Relaxed structures: Fm-3m Pd(100) on P4/nmm LaSF(001)

2 cells of Pd(100) on 1 of LaSF(001), with [010] along [100]; the film is strained by +3.6% and +3.6% in the plane and −5.8% along its normal. The learned potential PET-MAD placed the film on the substrate, for up to three pairs of terminations. DFT then relaxed up to 6 Å on each side of the interface, with the rest of the substrate held and the rest of the film rigid, and the same atoms of each slab alone.

The interface (F6La6Pd12S6), relaxed in r2SCAN+rVV10:
30
Lattice="4.0386 0 0 0 4.0386 0 0 0 43.2" pbc="T T F"
S 2.022 0.001 6.787
La 0.004 2.014 7.683
F 2.022 2.016 9.298
F 0.006 4.034 9.3
La 2.022 4.037 10.904
S 0 2.019 11.728
S 2.019 0 13.833
La 0 2.019 14.655
F 0 0 16.247
F 2.019 2.019 16.247
La 2.019 0 17.838
S 0 2.019 18.66
S 2.019 0 20.766
La 0.001 2.02 21.587
F 0.001 0.001 23.186
F 2.022 2.021 23.186
La 2.022 0.001 24.775
S 0.003 2.022 25.712
Pd 0.007 0.008 27.238
Pd 2.026 2.028 27.238
Pd 0.007 2.028 29.114
Pd 2.027 0.009 29.177
Pd 0.008 0.009 30.96
Pd 2.027 2.028 30.96
Pd 2.027 0.009 32.764
Pd 0.008 2.028 32.764
Pd 0.008 0.01 34.579
Pd 2.028 2.029 34.579
Pd 2.028 0.009 36.385
Pd 0.009 2.029 36.385

The strained slab of Fm-3m Pd(100) alone (Pd12), relaxed in r2SCAN+rVV10:
12
Lattice="4.0386 0 0 0 4.0386 0 0 0 22.4" pbc="T T F"
Pd 0.012 0.019 6.681
Pd 2.031 2.038 6.681
Pd 2.031 0.018 8.501
Pd 0.012 2.038 8.501
Pd 0.011 0.018 10.301
Pd 2.031 2.037 10.301
Pd 2.031 0.018 12.11
Pd 0.011 2.037 12.11
Pd 0.012 0.018 13.925
Pd 2.031 2.038 13.925
Pd 2.031 0.018 15.731
Pd 0.012 2.038 15.731
